Relaxed structures from a DFT study of interstitial Lu in Al3Lu (Pm-3m)

They can include metastable forms and reference structures, such as a clean host or a free molecule. Learned potentials proposed many of the starting structures, and made any amorphous part.

A periodic cell (81 Al and 28 Lu atoms), relaxed in r2SCAN:
109
Lattice="12.4798 0 0 0 12.4798 0 0 0 12.4798" pbc="T T T"
Lu 8.296 0.082 0.082
Lu 8.296 4.078 0.082
Al 4.029 2.08 2.08
Al 6.917 2.08 2.08
Al 9.395 2.08 2.08
Lu 12.348 2.08 2.08
Al 2.065 4.178 2.08
Al 10.491 4.447 2.08
Al 6.166 4.548 2.08
Al 0.059 6.266 2.08
Al 4.085 6.277 2.08
Al 8.341 6.286 2.08
Al 2.087 8.32 2.08
Al 6.234 8.32 2.08
Al 10.396 8.32 2.08
Al 0.059 10.374 2.08
Al 4.085 10.362 2.08
Al 8.342 10.354 2.08
Al 6.166 12.092 2.08
Al 10.491 12.193 2.08
Al 2.065 12.462 2.08
Lu 8.296 0.082 4.078
Lu 8.296 4.078 4.078
Al 2.065 2.08 4.178
Lu 4.157 4.173 4.173
Al 2.097 6.256 4.177
Al 6.246 6.264 4.204
Al 10.378 6.258 4.185
Lu 0.003 8.32 4.162
Lu 4.162 8.32 4.174
Lu 8.317 8.32 4.176
Al 2.097 10.384 4.177
Al 6.246 10.376 4.204
Al 10.378 10.382 4.185
Lu 4.157 12.466 4.173
Lu 0.023 4.252 4.252
Lu 0.023 12.388 4.252
Al 10.491 2.08 4.447
Al 6.166 2.08 4.548
Al 4.162 6.246 6.246
Al 8.318 6.221 6.221
Al 10.396 8.32 6.248
Al 4.162 10.393 6.246
Al 8.318 10.419 6.221
Al 0.059 2.08 6.266
Al 4.085 2.08 6.277
Al 8.341 2.08 6.286
Al 2.097 4.177 6.256
Al 6.246 4.204 6.263
Al 10.378 4.186 6.258
Al 0.004 6.266 6.266
Al 2.082 8.32 6.255
Al 6.244 8.32 6.252
Al 0.004 10.373 6.266
Al 6.246 12.436 6.263
Al 2.097 12.463 6.256
Al 10.378 12.454 6.258
Al 2.087 2.08 8.32
Al 6.234 2.08 8.32
Al 10.396 2.08 8.32
Lu 0.003 4.162 8.32
Lu 4.162 4.174 8.32
Lu 8.317 4.176 8.32
Al 10.396 6.248 8.32
Al 2.082 6.255 8.32
Al 6.244 6.252 8.32
Lu 4.181 8.32 8.32
Lu 8.317 8.32 8.32
Lu 12.464 8.32 8.32
Al 2.082 10.385 8.32
Al 6.244 10.388 8.32
Al 10.396 10.392 8.32
Lu 0.003 12.477 8.32
Lu 4.162 12.466 8.32
Lu 8.317 12.464 8.32
Al 0.059 2.08 10.374
Al 4.085 2.08 10.362
Al 8.341 2.08 10.354
Al 2.097 4.177 10.384
Al 6.246 4.204 10.376
Al 10.378 4.186 10.382
Al 4.162 6.246 10.393
Al 8.318 6.221 10.419
Al 0.004 6.266 10.373
Al 2.082 8.32 10.385
Al 6.244 8.32 10.388
Al 10.396 8.32 10.392
Al 0.004 10.373 10.373
Al 4.162 10.394 10.393
Al 8.318 10.419 10.419
Al 6.246 12.436 10.376
Al 2.097 12.463 10.384
Al 10.378 12.454 10.382
Al 6.166 2.08 12.092
Al 10.491 2.08 12.193
Lu 0.023 4.252 12.388
Al 6.246 6.264 12.436
Al 6.246 10.376 12.436
Lu 0.023 12.388 12.388
Al 2.065 2.08 12.462
Lu 4.157 4.173 12.466
Al 2.097 6.256 12.463
Al 10.378 6.258 12.454
Lu 0.003 8.32 12.477
Lu 4.162 8.32 12.466
Lu 8.317 8.32 12.463
Al 2.097 10.384 12.463
Al 10.378 10.382 12.454
Lu 4.157 12.466 12.466

A periodic cell (81 Al and 28 Lu atoms), relaxed in r2SCAN:
109
Lattice="12.4798 0 0 0 12.4798 0 0 0 12.4798" pbc="T T T"
Lu 8.37 0.052 0.049
Lu 12.429 0.052 0.049
Lu 8.37 4.11 0.049
Lu 12.429 4.11 0.049
Al 0.624 2.081 2.078
Al 4.16 2.081 2.078
Al 7.695 2.081 2.078
Lu 10.4 2.082 2.077
Al 2.146 4.25 2.078
Al 6.173 4.249 2.078
Al 10.399 4.786 2.078
Al 0.088 6.307 2.078
Al 4.16 6.253 2.078
Al 8.231 6.307 2.078
Al 2.091 8.321 2.078
Al 6.228 8.321 2.078
Al 10.399 8.321 2.078
Al 0.088 10.335 2.078
Al 8.231 10.335 2.078
Al 4.16 10.389 2.078
Al 10.399 11.857 2.078
Al 2.146 12.392 2.078
Al 6.173 12.392 2.078
Lu 8.37 0.052 4.107
Lu 12.429 0.052 4.107
Lu 8.37 4.11 4.107
Lu 12.429 4.11 4.107
Al 2.146 2.081 4.246
Al 6.173 2.081 4.246
Lu 4.16 4.187 4.184
Al 2.068 6.229 4.173
Al 6.251 6.229 4.173
Al 10.399 6.307 4.247
Lu 0.026 8.321 4.184
Lu 4.16 8.321 4.157
Lu 8.293 8.321 4.184
Al 10.399 10.335 4.246
Al 2.068 10.412 4.173
Al 6.251 10.413 4.173
Lu 4.16 12.454 4.184
Al 10.399 2.081 4.782
Al 4.16 2.081 6.25
Al 2.068 4.176 6.226
Al 6.251 4.176 6.226
Al 0.015 6.229 6.226
Al 4.16 6.249 6.246
Al 8.305 6.229 6.226
Al 2.088 8.321 6.246
Al 6.231 8.321 6.246
Al 10.399 8.321 6.25
Al 0.015 10.412 6.226
Al 4.16 10.393 6.246
Al 8.305 10.412 6.226
Al 2.068 12.466 6.226
Al 6.251 12.466 6.226
Al 0.088 2.081 6.304
Al 8.231 2.081 6.304
Al 10.399 4.249 6.304
Al 10.399 12.392 6.304
Lu 4.16 0.001 8.318
Al 2.091 2.081 8.318
Al 6.228 2.081 8.318
Al 10.399 2.081 8.318
Lu 0.026 4.187 8.318
Lu 4.16 4.16 8.318
Lu 8.293 4.187 8.318
Al 2.088 6.249 8.318
Al 6.231 6.249 8.318
Al 10.399 6.253 8.318
Lu -0.001 8.321 8.318
Lu 4.16 8.321 8.318
Lu 8.32 8.321 8.318
Al 2.088 10.393 8.318
Al 6.231 10.393 8.318
Al 10.399 10.389 8.318
Lu 0.026 12.454 8.318
Lu 8.293 12.454 8.318
Al 0.088 2.081 10.332
Al 8.231 2.081 10.332
Al 10.399 4.25 10.331
Al 10.399 12.392 10.332
Al 4.16 2.081 10.386
Al 2.068 4.176 10.409
Al 6.251 4.176 10.41
Al 0.015 6.229 10.409
Al 4.16 6.249 10.39
Al 8.305 6.229 10.409
Al 2.088 8.321 10.39
Al 6.231 8.321 10.39
Al 10.399 8.321 10.386
Al 0.015 10.413 10.41
Al 4.16 10.393 10.39
Al 8.305 10.412 10.409
Al 2.068 12.466 10.409
Al 6.251 12.466 10.409
Al 10.399 2.081 11.853
Al 2.146 2.081 12.389
Al 6.173 2.081 12.389
Al 10.399 6.307 12.389
Al 10.399 10.335 12.389
Lu 4.16 4.187 12.451
Al 2.068 6.229 12.463
Al 6.251 6.229 12.463
Lu 0.026 8.321 12.451
Lu 4.16 8.321 12.478
Lu 8.293 8.321 12.451
Al 2.068 10.413 12.463
Al 6.251 10.412 12.463
Lu 4.16 12.454 12.451

A periodic cell (81 Al and 28 Lu atoms), relaxed in r2SCAN:
109
Lattice="12.4798 0 0 0 12.4798 0 0 0 12.4798" pbc="T T T"
Lu 8.338 12.444 0.013
Lu 8.382 8.358 0.051
Lu 12.439 8.356 0.059
Al 2.167 0.017 2.08
Al 6.205 0.081 2.08
Al 10.392 0.36 2.08
Al 4.13 2.092 2.08
Al 8.307 2.114 2.08
Lu 0.135 2.156 2.08
Al 6.242 4.143 2.08
Al 10.411 4.205 2.08
Al 2.142 4.255 2.08
Al 0.131 6.164 2.08
Al 4.185 6.239 2.08
Al 8.223 6.175 2.08
Al 10.414 7.657 2.08
Al 2.159 8.252 2.08
Al 6.209 8.264 2.08
Al 10.426 10.212 2.08
Al 0.53 10.406 2.08
Al 4.18 10.397 2.08
Al 7.836 10.42 2.08
Lu 8.382 8.358 4.109
Lu 12.44 8.356 4.1
Lu 8.338 12.444 4.147
Lu 4.188 0.008 4.187
Al 6.26 2.073 4.172
Al 10.422 2.113 4.188
Lu 4.186 4.169 4.169
Lu 8.307 4.157 4.184
Al 2.105 6.269 4.175
Al 6.265 6.253 4.173
Lu 4.186 8.306 4.183
Al 2.156 10.386 4.223
Al 6.209 10.395 4.231
Lu 12.473 12.382 4.188
Al 2.108 2.068 4.258
Lu 0.04 4.222 4.26
Al 10.399 6.185 4.283
Al 10.4 10.412 4.669
Al 6.258 0.007 6.241
Al 0.018 2.067 6.229
Al 8.325 2.073 6.234
Al 4.182 6.238 6.25
Al 8.317 6.252 6.236
Al 2.085 8.312 6.228
Al 6.27 8.311 6.232
Al 10.402 0.081 6.289
Al 4.178 2.086 6.257
Al 10.399 4.14 6.264
Al 2.122 4.165 6.268
Al 6.248 4.16 6.251
Al 0.025 6.268 6.252
Al 10.411 8.258 6.294
Al 0.081 10.385 6.294
Al 4.181 10.397 6.255
Al 8.257 10.393 6.291
Al 2.103 12.477 6.25
Lu 0.027 0.018 8.319
Lu 8.313 0.013 8.319
Al 2.115 2.083 8.319
Al 6.249 2.086 8.319
Al 10.402 2.09 8.319
Lu 0.013 4.153 8.319
Lu 4.184 4.169 8.319
Lu 8.328 4.162 8.319
Al 2.103 6.237 8.319
Al 6.25 6.238 8.319
Al 10.412 6.229 8.319
Lu 0.034 8.308 8.319
Lu 4.176 8.32 8.319
Lu 8.315 8.303 8.319
Al 2.11 10.398 8.319
Al 6.243 10.394 8.319
Al 10.411 10.401 8.319
Lu 4.183 12.469 8.319
Al 10.411 8.258 10.345
Al 0.081 10.385 10.345
Al 8.257 10.393 10.348
Al 6.258 0.007 10.398
Al 10.402 0.081 10.35
Al 0.018 2.067 10.409
Al 4.178 2.085 10.382
Al 8.325 2.073 10.405
Al 10.399 4.14 10.375
Al 2.122 4.165 10.371
Al 6.248 4.16 10.388
Al 4.182 6.238 10.389
Al 0.025 6.268 10.387
Al 8.317 6.252 10.403
Al 2.085 8.312 10.411
Al 6.27 8.311 10.407
Al 4.181 10.397 10.384
Al 2.103 12.477 10.389
Al 10.4 10.412 11.97
Al 2.108 2.068 12.381
Lu 0.04 4.222 12.379
Al 10.399 6.185 12.356
Al 2.156 10.386 12.416
Al 6.209 10.394 12.408
Lu 4.188 0.008 12.452
Al 6.26 2.073 12.467
Al 10.422 2.113 12.451
Lu 4.186 4.169 12.47
Lu 8.307 4.157 12.455
Al 2.105 6.269 12.464
Al 6.265 6.253 12.466
Lu 4.186 8.306 12.456
Lu 12.473 12.382 12.451

A periodic cell (81 Al and 28 Lu atoms), relaxed in r2SCAN:
109
Lattice="12.4798 0 0 0 12.4798 0 0 0 12.4798" pbc="T T T"
Al 10.406 2.072 0.011
Al 10.369 6.261 0.007
Lu 0.005 8.276 0.042
Lu 8.324 8.344 0.002
Al 2.087 10.373 0.018
Al 6.246 10.397 0.003
Al 10.405 10.389 0.023
Lu 8.329 12.458 0.003
Al 2.299 4.14 1.252
Al 4.144 2.128 2.021
Al 6.269 4.16 2.042
Al 4.162 6.182 2.03
Al 10.418 0.014 2.095
Al 8.334 2.061 2.079
Al 10.376 4.202 2.078
Al 8.311 6.263 2.078
Al 2.095 8.245 2.096
Al 6.244 8.328 2.07
Al 10.373 8.311 2.092
Al 4.158 10.386 2.08
Al 8.322 10.4 2.082
Al 12.472 10.379 2.091
Al 2.08 12.423 2.093
Al 6.247 12.469 2.069
Lu 0.157 2.255 2.161
Al 0.062 6.04 2.171
Al 1.83 4.148 3.502
Al 6.265 2.04 4.156
Al 10.324 1.995 4.194
Lu 4.357 4.17 4.209
Lu 8.296 4.16 4.172
Al 6.269 6.278 4.159
Al 10.278 6.341 4.169
Lu 4.18 8.319 4.159
Lu 12.446 8.316 4.165
Lu 8.284 8.357 4.172
Al 2.088 10.37 4.159
Al 6.232 10.399 4.159
Al 10.368 10.387 4.166
Lu 8.293 12.448 4.171
Lu 12.457 12.385 4.235
Lu 4.178 12.457 4.159
Al 2.06 1.905 4.448
Al 2.074 6.394 4.379
Lu 12.033 4.233 4.535
Al 2.073 4.164 6.226
Al 4.164 10.393 6.244
Al 12.403 2.007 6.311
Al 4.192 2.058 6.255
Al 8.286 2.054 6.265
Al 6.279 4.162 6.287
Al 4.193 6.262 6.258
Al 8.284 6.265 6.264
Al 12.421 6.331 6.34
Al 6.236 8.331 6.255
Al 10.368 8.343 6.267
Al 2.069 8.367 6.282
Al 8.307 10.399 6.263
Al 12.462 10.374 6.275
Al 2.081 12.406 6.296
Al 6.236 12.462 6.251
Al 10.363 12.45 6.274
Al 10.201 4.147 6.422
Al 2.087 2.05 8.296
Al 6.242 2.057 8.32
Lu 4.17 4.162 8.295
Lu 12.464 4.154 8.31
Al 2.08 6.263 8.303
Al 6.242 6.265 8.315
Lu 4.164 8.339 8.32
Lu 8.31 8.338 8.337
Al 2.081 10.392 8.349
Al 6.242 10.397 8.332
Al 10.38 10.398 8.341
Lu 4.168 12.456 8.321
Lu 8.307 12.459 8.34
Lu 12.465 12.451 8.35
Al 10.362 2.056 8.36
Lu 8.277 4.16 8.361
Al 10.367 6.263 8.356
Lu 12.465 8.349 8.354
Al 4.185 2.039 10.345
Al 2.118 4.158 10.339
Al 6.311 4.163 10.328
Al 4.189 6.284 10.339
Al 8.333 2.058 10.41
Al 12.463 2.055 10.378
Al 10.346 4.16 10.364
Al 8.325 6.265 10.408
Al 12.468 6.276 10.358
Al 2.086 8.34 10.395
Al 6.248 8.337 10.399
Al 10.395 8.328 10.421
Al 4.17 10.394 10.406
Al 8.317 10.399 10.41
Al 12.477 10.379 10.426
Al 2.096 12.449 10.385
Al 6.247 12.458 10.402
Al 10.39 12.469 10.415
Al 2.107 2.037 12.289
Lu 4.4 4.174 12.256
Lu 12.403 4.226 12.294
Al 2.135 6.278 12.329
Al 6.286 2.032 12.465
Lu 8.316 4.163 12.468
Al 6.292 6.289 12.468
Lu 4.175 8.318 12.476
Lu 0.012 12.429 12.455
Lu 4.174 12.459 12.473

A periodic cell (81 Al and 28 Lu atoms), relaxed in r2SCAN:
109
Lattice="12.4798 0 0 0 12.4798 0 0 0 12.4798" pbc="T T T"
Lu 4.129 4.19 0.015
Lu 0.028 8.277 0.062
Lu 4.085 8.275 0.053
Al 6.225 0.011 2.082
Al 4.16 2.04 2.082
Lu 12.333 1.997 2.082
Al 8.338 2.062 2.082
Al 2.074 3.793 2.082
Al 6.262 4.073 2.082
Al 10.3 4.135 2.082
Al 4.631 6.214 2.082
Al 8.287 6.236 2.082
Al 11.937 6.226 2.082
Al 2.041 6.422 2.082
Al 6.258 8.369 2.082
Al 10.308 8.381 2.082
Al 2.053 8.976 2.082
Al 8.282 10.395 2.082
Al 4.244 10.459 2.082
Al 12.335 10.47 2.082
Al 2.055 12.428 2.082
Al 10.325 12.379 2.082
Lu 4.129 4.19 4.149
Lu 0.028 8.277 4.102
Lu 4.085 8.275 4.111
Al 2.045 2.041 4.191
Al 6.207 2.081 4.174
Lu 8.279 4.145 4.189
Lu 12.474 4.251 4.191
Al 6.258 6.239 4.234
Al 10.311 6.247 4.226
Lu 8.281 8.327 4.186
Al 6.202 10.38 4.176
Al 10.362 10.364 4.178
Lu 4.16 12.477 4.187
Lu 8.281 12.464 4.172
Al 10.359 2.085 4.26
Al 2.068 10.448 4.285
Lu 12.427 12.411 4.263
Al 2.067 6.221 4.671
Al 4.142 2.081 6.236
Al 12.449 2.086 6.232
Al 6.209 4.146 6.243
Al 6.197 8.323 6.234
Al 10.382 8.321 6.231
Al 4.15 10.381 6.239
Al 2.068 0.013 6.267
Al 8.289 2.068 6.259
Al 2.065 4.072 6.292
Al 10.364 4.156 6.253
Al 4.21 6.24 6.294
Al 8.286 6.237 6.258
Al 12.386 6.248 6.297
Al 2.055 8.376 6.296
Al 8.285 10.395 6.252
Al 12.442 10.364 6.255
Al 6.219 12.473 6.253
Al 10.345 12.469 6.271
Lu 12.454 0.001 8.322
Al 2.066 2.063 8.322
Al 6.218 2.068 8.322
Al 10.352 2.071 8.322
Lu 4.154 4.14 8.322
Lu 12.44 4.136 8.322
Lu 8.284 4.164 8.322
Al 2.056 6.232 8.322
Al 6.224 6.239 8.322
Al 10.357 6.235 8.322
Lu 4.152 8.33 8.322
Lu 8.291 8.313 8.322
Lu 12.433 8.325 8.322
Al 2.055 10.405 8.322
Al 6.218 10.395 8.322
Al 10.363 10.396 8.322
Lu 4.139 12.472 8.322
Lu 8.283 12.464 8.322
Al 12.386 6.248 10.348
Al 2.055 8.375 10.348
Al 2.068 0.013 10.377
Al 4.142 2.081 10.408
Al 8.288 2.068 10.385
Al 12.449 2.086 10.412
Al 2.065 4.072 10.353
Al 6.209 4.146 10.401
Al 10.364 4.156 10.392
Al 4.21 6.24 10.351
Al 8.286 6.237 10.387
Al 6.197 8.323 10.41
Al 10.382 8.321 10.413
Al 4.15 10.381 10.406
Al 8.285 10.395 10.392
Al 12.442 10.364 10.39
Al 6.219 12.473 10.391
Al 10.345 12.469 10.373
Al 2.067 6.221 11.973
Al 10.359 2.085 12.384
Al 6.258 6.239 12.411
Al 10.311 6.247 12.419
Al 2.068 10.448 12.359
Lu 12.427 12.411 12.381
Al 2.045 2.041 12.453
Al 6.207 2.081 12.47
Lu 8.279 4.145 12.455
Lu 12.474 4.251 12.454
Lu 8.281 8.327 12.459
Al 6.202 10.38 12.468
Al 10.362 10.364 12.467
Lu 4.16 12.477 12.457
Lu 8.281 12.464 12.473

A periodic cell (81 Al and 28 Lu atoms), relaxed in r2SCAN:
109
Lattice="12.4798 0 0 0 12.4798 0 0 0 12.4798" pbc="T T T"
Lu 12.463 8.329 0.003
Lu 4.17 0.091 0.087
Lu 4.17 4.088 0.087
Lu 0.118 2.09 2.085
Al 3.071 2.09 2.085
Al 5.549 2.09 2.085
Al 8.437 2.09 2.085
Al 10.401 4.187 2.085
Al 1.975 4.456 2.085
Al 6.3 4.558 2.085
Al 4.124 6.295 2.085
Al 8.381 6.287 2.085
Al 12.407 6.275 2.085
Al 2.07 8.329 2.085
Al 6.232 8.329 2.085
Al 10.378 8.329 2.085
Al 4.124 10.364 2.085
Al 8.381 10.372 2.085
Al 12.407 10.383 2.085
Al 6.3 12.101 2.085
Al 1.975 12.203 2.085
Al 10.401 12.471 2.085
Lu 4.17 0.091 4.083
Lu 4.17 4.088 4.083
Al 10.401 2.09 4.183
Lu 8.309 4.183 4.178
Al 2.088 6.268 4.19
Al 6.22 6.273 4.209
Al 10.369 6.266 4.182
Lu 4.149 8.329 4.181
Lu 8.304 8.329 4.179
Lu 12.463 8.329 4.167
Al 2.088 10.391 4.19
Al 6.22 10.386 4.209
Al 10.369 10.393 4.182
Lu 8.309 12.476 4.178
Lu 12.443 4.261 4.257
Lu 12.443 12.397 4.257
Al 1.975 2.09 4.452
Al 6.3 2.09 4.553
Al 4.148 6.231 6.226
Al 4.148 10.428 6.226
Al 4.124 2.09 6.29
Al 8.381 2.09 6.282
Al 12.407 2.09 6.271
Al 2.088 4.195 6.263
Al 6.22 4.214 6.269
Al 10.369 4.186 6.261
Al 8.304 6.256 6.251
Al 12.462 6.276 6.271
Al 2.07 8.329 6.253
Al 6.222 8.329 6.257
Al 10.384 8.329 6.26
Al 8.304 10.403 6.251
Al 12.462 10.383 6.271
Al 6.22 12.445 6.269
Al 2.088 12.464 6.263
Al 10.369 12.472 6.261
Lu 12.463 0.007 8.325
Al 2.07 2.09 8.325
Al 6.232 2.09 8.325
Al 10.378 2.09 8.325
Lu 4.149 4.186 8.325
Lu 8.304 4.184 8.325
Lu 12.463 4.172 8.325
Al 2.07 6.258 8.325
Al 6.222 6.261 8.325
Al 10.384 6.264 8.325
Lu 0.001 8.329 8.325
Lu 4.149 8.329 8.325
Lu 8.285 8.329 8.325
Al 2.07 10.401 8.325
Al 6.222 10.398 8.325
Al 10.384 10.395 8.325
Lu 4.149 12.473 8.325
Lu 8.304 12.475 8.325
Al 4.124 2.09 10.359
Al 8.381 2.09 10.367
Al 12.407 2.09 10.379
Al 2.088 4.195 10.387
Al 6.22 4.214 10.381
Al 10.369 4.186 10.389
Al 4.148 6.231 10.424
Al 8.304 6.256 10.399
Al 12.462 6.276 10.378
Al 2.07 8.329 10.397
Al 6.222 8.329 10.393
Al 10.384 8.329 10.39
Al 4.148 10.428 10.424
Al 8.304 10.403 10.399
Al 12.462 10.383 10.378
Al 6.22 12.445 10.381
Al 2.088 12.464 10.387
Al 10.369 12.472 10.389
Al 6.3 2.09 12.097
Al 1.975 2.09 12.198
Lu 12.443 4.261 12.393
Al 6.22 6.273 12.441
Al 6.22 10.386 12.441
Lu 12.443 12.397 12.393
Al 10.401 2.09 12.467
Lu 8.309 4.183 12.471
Al 2.088 6.268 12.459
Al 10.369 6.266 12.468
Lu 4.149 8.329 12.469
Lu 8.304 8.329 12.471
Al 2.088 10.391 12.459
Al 10.369 10.393 12.468
Lu 8.309 12.476 12.471

A periodic cell (81 Al and 28 Lu atoms), relaxed in r2SCAN:
109
Lattice="12.4798 0 0 0 12.4798 0 0 0 12.4798" pbc="T T T"
Lu 12.451 8.352 0.002
Lu 4.159 0.114 0.086
Lu 4.159 4.111 0.086
Al 10.39 0.014 2.085
Lu 0.107 2.112 2.085
Al 3.059 2.112 2.085
Al 5.537 2.112 2.085
Al 8.426 2.112 2.085
Al 10.39 4.21 2.085
Al 1.964 4.479 2.085
Al 6.288 4.58 2.085
Al 4.113 6.318 2.085
Al 8.37 6.31 2.085
Al 12.396 6.298 2.085
Al 2.058 8.352 2.085
Al 6.221 8.352 2.085
Al 10.367 8.352 2.085
Al 4.113 10.386 2.085
Al 8.37 10.395 2.085
Al 12.396 10.406 2.085
Al 6.288 12.124 2.085
Al 1.964 12.225 2.085
Lu 4.159 0.114 4.083
Lu 4.159 4.111 4.083
Lu 8.298 0.019 4.178
Al 10.39 2.112 4.183
Lu 8.298 4.206 4.178
Al 2.077 6.29 4.19
Al 6.209 6.296 4.209
Al 10.357 6.288 4.182
Lu 4.137 8.352 4.181
Lu 8.293 8.352 4.179
Lu 12.451 8.352 4.167
Al 2.077 10.414 4.19
Al 6.209 10.408 4.209
Al 10.357 10.416 4.182
Lu 12.432 4.284 4.256
Lu 12.432 12.42 4.256
Al 1.964 2.112 4.451
Al 6.288 2.112 4.553
Al 4.137 6.253 6.226
Al 4.137 10.451 6.226
Al 2.077 0.007 6.263
Al 10.357 0.015 6.261
Al 4.113 2.112 6.29
Al 8.37 2.112 6.282
Al 12.396 2.112 6.271
Al 2.077 4.218 6.263
Al 6.209 4.236 6.268
Al 10.357 4.209 6.261
Al 8.293 6.278 6.251
Al 12.45 6.299 6.271
Al 2.059 8.352 6.253
Al 6.211 8.352 6.256
Al 10.373 8.352 6.259
Al 8.293 10.426 6.251
Al 12.45 10.406 6.271
Al 6.209 12.468 6.268
Lu 4.137 0.016 8.325
Lu 8.293 0.018 8.325
Lu 12.451 0.03 8.325
Al 2.058 2.112 8.325
Al 6.221 2.112 8.325
Al 10.367 2.112 8.325
Lu 4.137 4.208 8.325
Lu 8.293 4.206 8.325
Lu 12.451 4.195 8.325
Al 2.059 6.28 8.325
Al 6.211 6.284 8.325
Al 10.373 6.287 8.325
Lu 4.138 8.352 8.325
Lu 8.274 8.352 8.325
Lu 12.47 8.352 8.325
Al 2.059 10.424 8.325
Al 6.211 10.42 8.325
Al 10.373 10.417 8.325
Al 2.077 0.007 10.386
Al 10.357 0.015 10.388
Al 4.113 2.112 10.359
Al 8.37 2.112 10.367
Al 12.396 2.112 10.379
Al 2.077 4.218 10.386
Al 6.209 4.236 10.381
Al 10.357 4.209 10.388
Al 4.137 6.253 10.423
Al 8.293 6.278 10.398
Al 12.45 6.299 10.378
Al 2.059 8.352 10.396
Al 6.211 8.352 10.393
Al 10.373 8.352 10.39
Al 8.293 10.426 10.398
Al 12.45 10.406 10.378
Al 4.137 10.451 10.423
Al 6.208 12.468 10.381
Al 6.288 2.112 12.096
Al 1.964 2.112 12.198
Lu 12.432 4.284 12.393
Al 6.209 6.296 12.44
Al 6.209 10.408 12.44
Lu 12.432 12.42 12.393
Lu 8.298 0.019 12.471
Al 10.39 2.112 12.466
Lu 8.298 4.206 12.471
Al 2.077 6.29 12.459
Al 10.357 6.288 12.467
Lu 4.137 8.352 12.468
Lu 8.293 8.352 12.47
Al 2.077 10.414 12.459
Al 10.357 10.416 12.467

A periodic cell (96 Al and 32 Lu atoms), relaxed in r2SCAN:
128
Lattice="8.3198 8.3198 8.3198 8.3198 -8.3198 -8.3198 -8.3198 8.3198 -8.3198" pbc="T T T"
Al 2.08 -2.08 -12.48
Lu 0 0 -12.48
Al -2.08 2.08 -12.48
Al 2.08 2.08 -12.48
Al 4.16 -2.08 -10.4
Al 2.08 0 -10.4
Al 0 2.08 -10.4
Al 4.16 2.08 -10.4
Al -2.08 4.16 -10.4
Al 2.08 4.16 -10.4
Al 6.24 -6.24 -8.32
Lu 4.16 -4.16 -8.32
Al 2.08 -2.08 -8.32
Al 6.24 -2.08 -8.32
Lu 0 0 -8.32
Lu 4.16 0 -8.32
Al -2.08 2.08 -8.32
Al 2.08 2.08 -8.32
Al 6.24 2.08 -8.32
Lu -4.16 4.16 -8.32
Lu 0 4.16 -8.32
Lu 4.16 4.16 -8.32
Al -6.24 6.24 -8.32
Al -2.08 6.24 -8.32
Al 2.08 6.24 -8.32
Al 6.24 6.24 -8.32
Al 8.32 -6.24 -6.24
Al 6.24 -4.16 -6.24
Al 4.16 -2.08 -6.24
Al 8.32 -2.08 -6.24
Al 2.08 0 -6.24
Al 6.24 0 -6.24
Al 0 2.08 -6.24
Al 4.16 2.08 -6.24
Al 8.32 2.08 -6.24
Al -2.08 4.16 -6.24
Al 2.08 4.16 -6.24
Al 6.24 4.16 -6.24
Al -4.16 6.24 -6.24
Al 0 6.24 -6.24
Al 4.16 6.24 -6.24
Al 8.32 6.24 -6.24
Al -6.24 8.32 -6.24
Al -2.08 8.32 -6.24
Al 2.08 8.32 -6.24
Al 6.24 8.32 -6.24
Lu 4.16 -4.16 -4.16
Lu 8.32 -4.16 -4.16
Al 2.08 -2.08 -4.16
Al 6.24 -2.08 -4.16
Al 10.4 -2.08 -4.16
Lu 0 0 -4.16
Lu 4.16 0 -4.16
Lu 8.32 0 -4.16
Al -2.08 2.08 -4.16
Al 2.08 2.08 -4.16
Al 6.24 2.08 -4.16
Al 10.4 2.08 -4.16
Lu -4.16 4.16 -4.16
Lu 0 4.16 -4.16
Lu 4.16 4.16 -4.16
Lu 8.32 4.16 -4.16
Al -2.08 6.24 -4.16
Al 2.08 6.24 -4.16
Al 6.24 6.24 -4.16
Lu -4.16 8.32 -4.16
Lu 0 8.32 -4.16
Lu 4.16 8.32 -4.16
Al -2.08 10.4 -4.16
Al 2.08 10.4 -4.16
Al 4.16 -2.08 -2.08
Al 8.32 -2.08 -2.08
Al 12.48 -2.08 -2.08
Al 2.08 0 -2.08
Al 6.24 0 -2.08
Al 10.4 0 -2.08
Al 0 2.08 -2.08
Al 4.16 2.08 -2.08
Al 8.32 2.08 -2.08
Al 12.48 2.08 -2.08
Al -2.08 4.16 -2.08
Al 2.08 4.16 -2.08
Al 6.24 4.16 -2.08
Al 10.4 4.16 -2.08
Al 0 6.24 -2.08
Al 4.16 6.24 -2.08
Al 8.32 6.24 -2.08
Al -2.08 8.32 -2.08
Al 2.08 8.32 -2.08
Al 6.24 8.32 -2.08
Al 0 10.4 -2.08
Al 4.16 10.4 -2.08
Al -2.08 12.48 -2.08
Al 2.08 12.48 -2.08
Lu 0 0 0
Lu 4.16 0 0
Lu 8.32 0 0
Lu 12.48 0 0
Al 2.08 2.08 0
Al 6.24 2.08 0
Al 10.4 2.08 0
Lu 0 4.16 0
Lu 4.16 4.16 0
Lu 8.32 4.16 0
Al 2.08 6.24 0
Al 6.24 6.24 0
Lu 0 8.32 0
Lu 4.16 8.32 0
Al 2.08 10.4 0
Lu 0 12.48 0
Al 4.16 2.08 2.08
Al 8.32 2.08 2.08
Al 12.48 2.08 2.08
Al 2.08 4.16 2.08
Al 6.24 4.16 2.08
Al 10.4 4.16 2.08
Al 4.16 6.24 2.08
Al 8.32 6.24 2.08
Al 2.08 8.32 2.08
Al 6.24 8.32 2.08
Al 4.16 10.4 2.08
Al 2.08 12.48 2.08
Lu 4.16 4.16 4.16
Lu 8.32 4.16 4.16
Al 6.24 6.24 4.16
Lu 4.16 8.32 4.16
Al 8.32 6.24 6.24
Al 6.24 8.32 6.24
